Relaxed structures from a DFT study of the reaction O-SiMe2(NMe2)* + N2H4 → O-SiMe2(NHNH2)* + HNMe2 (co-reactant's ligand exchange; following O-H* + SiMe2(NMe2)2 → O-SiMe2(NMe2)* + HNMe2; the grafted Si is bonded to one O of the surface) on α-cristobalite SiO2(101) with 4.9 single silanols per nm²

They can include metastable forms and reference structures, such as a clean host or a free molecule. Learned potentials proposed many of the starting structures, and made any amorphous part.

A slab (C2H24N2O64Si33), relaxed in r2SCAN+rVV10 with the first 40 atoms held:
125
Lattice="12.8567 0 0 -2.0524 12.6918 0 0 0 25" pbc="T T F"
H 7.08 2.814 6
H 3.353 5.987 6
H -0.375 9.16 6
H 8.755 12.333 6
H 1.73 0.184 6.474
H 10.859 3.357 6.474
H 7.132 6.53 6.474
H 3.405 9.703 6.474
O 5.86 1.102 7.332
O 2.133 4.275 7.332
O 11.262 7.448 7.332
O 7.535 10.621 7.332
Si 6.589 2.542 7.355
Si 2.862 5.715 7.355
Si -0.866 8.888 7.355
Si 8.264 12.061 7.355
Si 2.254 0.294 7.843
O 9.266 0.518 7.774
Si 11.383 3.467 7.843
O 5.539 3.691 7.774
Si 7.656 6.64 7.843
O 1.812 6.864 7.774
Si 3.929 9.813 7.843
O 10.942 10.037 7.774
O 0 2.816 7.898
O 9.129 5.989 7.898
O 5.402 9.162 7.898
O 1.675 12.335 7.898
Si 5.232 0.017 8.345
O 2.383 1.84 8.29
Si 1.505 3.19 8.345
O 11.512 5.013 8.29
Si 10.634 6.363 8.345
O 7.785 8.186 8.29
Si 6.907 9.536 8.345
O 4.058 11.358 8.29
O 7.806 2.577 8.414
O 4.078 5.75 8.414
O 0.351 8.923 8.414
O 9.48 12.096 8.414
Si 9.109 1.721 8.849
O 10.408 2.679 8.863
Si 5.378 4.892 8.851
O 6.679 5.85 8.863
Si 1.649 8.064 8.851
O 2.953 9.018 8.865
Si 10.777 11.237 8.852
O -0.775 12.19 8.864
O 5.237 0.63 9.841
O 1.537 3.842 9.818
O 10.667 7.02 9.817
O 6.916 10.166 9.83
O 8.945 1.152 10.349
O 5.203 4.306 10.347
O 1.447 7.476 10.343
O 10.55 10.667 10.345
O 0.128 2.151 11.237
O 9.188 5.378 11.216
Si 4.604 0.414 11.312
Si 0.878 3.585 11.26
Si 9.992 6.782 11.256
O 5.455 8.573 11.322
Si 6.268 9.974 11.292
O 1.75 11.703 11.338
O 3.606 1.643 11.647
O -0.164 4.773 11.595
O 8.984 7.991 11.599
O 5.292 11.215 11.615
Si 9.444 1.4 11.87
Si 5.692 4.541 11.873
Si 1.93 7.676 11.874
Si 11.079 10.851 11.865
O -0.315 10.202 12.019
O 10.905 0.771 12.131
O 7.161 3.927 12.135
O 3.401 7.048 12.101
O 9.574 2.972 12.214
O 5.811 6.116 12.208
O 2.058 9.232 12.27
O -1.638 12.414 12.255
O 5.783 0.457 12.421
Si 12.46 1.111 12.372
O 2.04 3.635 12.384
Si 8.706 4.325 12.355
O 11.151 6.772 12.386
Si 4.933 7.46 12.379
O 7.448 9.982 12.397
Si 1.205 10.606 12.41
Si -0.391 5.899 12.738
O 8.379 0.673 12.837
Si 3.366 2.791 12.765
O 4.643 3.782 12.844
O 0.887 6.887 12.834
Si 8.758 9.107 12.753
O 10.04 10.087 12.846
Si 5.084 12.329 12.774
O -0.161 1.793 13.836
O 8.936 5 13.823
O 5.058 8.034 13.9
O 1.347 11.189 13.901
H 9.848 4.971 14.147
H 0.743 1.741 14.176
O 2.996 2.148 14.213
O -0.744 5.177 14.157
H 5.945 8.288 14.185
O 8.409 8.38 14.169
O 4.948 11.602 14.192
H -0.372 4.301 14.307
H 8.724 7.477 14.29
H 1.912 10.65 14.535
H 3.593 1.5 14.599
H 3.312 8.983 14.82
H 5.648 1.249 15.479
N 2.896 9.622 15.497
H 2.353 12.661 15.536
Si 4.576 11.699 15.79
C 5.336 0.33 15.983
H 2.269 9.09 16.092
N 3.934 10.184 16.309
H 8.618 0.263 16.467
H 6.863 11.225 16.574
H 4.575 9.479 16.655
C 6.12 12.003 16.764
H 5.143 0.561 17.031
H 5.929 12.042 17.838

A slab (C2H24N2O64Si33), relaxed in r2SCAN+rVV10 with the first 40 atoms held:
125
Lattice="12.8567 0 0 -2.0524 12.6918 0 0 0 25" pbc="T T F"
H 7.08 2.814 6
H 3.353 5.987 6
H -0.375 9.16 6
H 8.755 12.333 6
H 1.73 0.184 6.474
H 10.859 3.357 6.474
H 7.132 6.53 6.474
H 3.405 9.703 6.474
O 5.86 1.102 7.332
O 2.133 4.275 7.332
O 11.262 7.448 7.332
O 7.535 10.621 7.332
Si 6.589 2.542 7.355
Si 2.862 5.715 7.355
Si -0.866 8.888 7.355
Si 8.264 12.061 7.355
Si 2.254 0.294 7.843
O 9.266 0.518 7.774
Si 11.383 3.467 7.843
O 5.539 3.691 7.774
Si 7.656 6.64 7.843
O 1.812 6.864 7.774
Si 3.929 9.813 7.843
O 10.942 10.037 7.774
O 0 2.816 7.898
O 9.129 5.989 7.898
O 5.402 9.162 7.898
O 1.675 12.335 7.898
Si 5.232 0.017 8.345
O 2.383 1.84 8.29
Si 1.505 3.19 8.345
O 11.512 5.013 8.29
Si 10.634 6.363 8.345
O 7.785 8.186 8.29
Si 6.907 9.536 8.345
O 4.058 11.358 8.29
O 7.806 2.577 8.414
O 4.078 5.75 8.414
O 0.351 8.923 8.414
O 9.48 12.096 8.414
Si 9.107 1.721 8.846
Si 10.775 11.239 8.848
O 10.408 2.677 8.864
Si 5.379 4.89 8.851
O 6.678 5.849 8.863
Si 1.65 8.066 8.86
O 2.954 9.02 8.863
O -0.773 12.187 8.867
O 5.276 0.657 9.815
O 1.554 3.804 9.84
O 10.67 7.009 9.821
O 6.878 10.174 9.835
O 8.929 1.136 10.339
O 5.212 4.289 10.342
O 10.516 10.679 10.34
O 1.462 7.519 10.371
O 0.122 2.112 11.242
O 9.206 5.343 11.217
Si 4.623 0.408 11.259
Si 0.906 3.529 11.29
Si 10.009 6.749 11.261
O 5.511 8.524 11.342
Si 6.284 9.944 11.321
O 1.816 11.669 11.273
O 3.583 1.605 11.562
O -0.114 4.732 11.634
O 8.998 7.952 11.617
O 5.279 11.138 11.747
Si 11.083 10.829 11.846
Si 9.445 1.367 11.854
Si 5.698 4.502 11.872
Si 1.944 7.695 11.912
O -0.299 10.192 11.911
O 10.901 0.713 12.088
O 7.173 3.891 12.135
O 3.418 7.075 12.117
O 9.592 2.936 12.205
O 5.797 6.065 12.233
O -1.625 12.383 12.286
O 5.802 0.49 12.357
Si 12.445 1.07 12.367
O 2.041 3.505 12.449
Si 8.721 4.288 12.351
O 11.173 6.731 12.383
Si 4.96 7.438 12.419
O 2.04 9.247 12.355
O 7.501 9.976 12.384
Si 1.197 10.62 12.352
O 8.386 0.652 12.836
Si 3.402 2.682 12.765
O 4.665 3.699 12.829
Si -0.362 5.875 12.755
O 0.904 6.872 12.845
Si 8.787 9.079 12.761
O 10.087 10.039 12.846
Si 5.061 12.339 12.807
O -0.233 1.751 13.84
O 8.948 4.943 13.828
O 1.251 11.275 13.835
O 5.115 7.996 13.928
H 0.999 12.201 13.933
H 9.865 4.942 14.14
O 3.228 1.895 14.172
O -0.732 5.166 14.177
H 6.003 8.214 14.234
O 8.432 8.372 14.182
H 0.629 1.639 14.257
H -0.355 4.296 14.341
H 8.763 7.481 14.329
O 4.798 11.827 14.305
H 6.123 1.93 14.498
H 4.096 1.586 14.593
N 5.668 1.417 15.254
Si 4.406 12.585 15.719
H 8.711 0.858 16.017
H 2.333 11.333 16.101
H 4.744 2.861 16.304
N 5.53 2.235 16.443
C 8.035 0.255 16.629
H 6.357 2.811 16.563
C 3.23 11.549 16.683
H 3.7 10.596 16.936
H 6.503 12.016 16.867
H 7.85 0.781 17.566
H 2.943 12.044 17.612
